Relaxed surfaces of Zr2AgH3 (P4/nmm)

Miller indices refer to the conventional cell with roughly a = 3.4 Å, c = 12.1 Å. A slab's termination, or an adsorbate's site, needn't be the most stable one. Unless it was free, the lattice is the bulk crystal's, which may come from another functional.

A (001) slab (2 Ag, 6 H and 4 Zr atoms), relaxed in RPBE:
12
Lattice="3.2965 0 0 0 3.2965 0 0 0 26.5929" pbc="T T F"
Ag 0.824 0.824 7.461
Zr 2.472 2.472 9.392
H 2.472 0.824 10.686
H 0.824 2.472 10.686
Zr 0.824 0.824 12.007
H 2.472 0.824 13.296
H 0.824 2.472 13.296
Zr 2.472 2.472 14.586
H 2.472 0.824 15.907
H 0.824 2.472 15.907
Zr 0.824 0.824 17.201
Ag 2.472 2.472 19.132

A (001) slab with H added as an adsorbate (8 Ag, 25 H and 16 Zr atoms), relaxed in RPBE with the first 32 atoms held:
49
Lattice="6.5931 0 0 0 6.5931 0 0 0 26.5929" pbc="T T F"
Ag 0.824 0.824 6.211
Ag 4.121 0.824 6.211
Ag 0.824 4.121 6.211
Ag 4.121 4.121 6.211
Zr 2.472 2.472 8.142
Zr 5.769 2.472 8.142
Zr 2.472 5.769 8.142
Zr 5.769 5.769 8.142
H 2.472 0.824 9.436
H 5.769 0.824 9.436
H 0.824 2.472 9.436
H 4.121 2.472 9.436
H 2.472 4.121 9.436
H 5.769 4.121 9.436
H 0.824 5.769 9.436
H 4.121 5.769 9.436
Zr 0.824 0.824 10.757
Zr 4.121 0.824 10.757
Zr 0.824 4.121 10.757
Zr 4.121 4.121 10.757
H 2.472 0.824 12.046
H 5.769 0.824 12.046
H 0.824 2.472 12.046
H 4.121 2.472 12.046
H 2.472 4.121 12.046
H 5.769 4.121 12.046
H 0.824 5.769 12.046
H 4.121 5.769 12.046
Zr 2.472 2.472 13.336
Zr 5.769 2.472 13.336
Zr 2.472 5.769 13.336
Zr 5.769 5.769 13.336
H 5.744 4.121 14.643
H 2.478 0.824 14.682
H 5.806 0.824 14.658
H 0.83 2.453 14.67
H 4.117 2.476 14.653
H 2.46 4.121 14.66
H 0.83 5.788 14.67
H 4.117 5.765 14.654
Zr 4.178 0.824 15.927
Zr 0.775 4.121 15.92
Zr 4.112 4.12 15.958
Zr 0.844 0.825 16.063
Ag 2.493 2.534 17.866
Ag 5.696 2.521 17.902
Ag 2.494 5.709 17.865
Ag 5.695 5.721 17.902
H 1.337 0.82 18.099

A (001) slab (8 Ag, 24 H and 16 Zr atoms), relaxed in RPBE with the first 32 atoms held:
48
Lattice="6.5931 0 0 0 6.5931 0 0 0 26.5929" pbc="T T F"
Ag 0.824 0.824 6.211
Ag 4.121 0.824 6.211
Ag 0.824 4.121 6.211
Ag 4.121 4.121 6.211
Zr 2.472 2.472 8.142
Zr 5.769 2.472 8.142
Zr 2.472 5.769 8.142
Zr 5.769 5.769 8.142
H 2.472 0.824 9.436
H 5.769 0.824 9.436
H 0.824 2.472 9.436
H 4.121 2.472 9.436
H 2.472 4.121 9.436
H 5.769 4.121 9.436
H 0.824 5.769 9.436
H 4.121 5.769 9.436
Zr 0.824 0.824 10.757
Zr 4.121 0.824 10.757
Zr 0.824 4.121 10.757
Zr 4.121 4.121 10.757
H 2.472 0.824 12.046
H 5.769 0.824 12.046
H 0.824 2.472 12.046
H 4.121 2.472 12.046
H 2.472 4.121 12.046
H 5.769 4.121 12.046
H 0.824 5.769 12.046
H 4.121 5.769 12.046
Zr 2.472 2.472 13.336
Zr 5.769 2.472 13.336
Zr 2.472 5.769 13.336
Zr 5.769 5.769 13.336
H 2.472 0.824 14.658
H 5.769 0.824 14.658
H 0.824 2.472 14.658
H 4.12 2.472 14.658
H 2.472 4.121 14.658
H 5.769 4.121 14.658
H 0.824 5.769 14.658
H 4.12 5.769 14.658
Zr 0.824 0.824 15.954
Zr 4.121 0.824 15.954
Zr 0.824 4.121 15.954
Zr 4.121 4.121 15.954
Ag 2.472 2.473 17.899
Ag 5.769 2.473 17.899
Ag 2.472 5.768 17.899
Ag 5.769 5.768 17.899
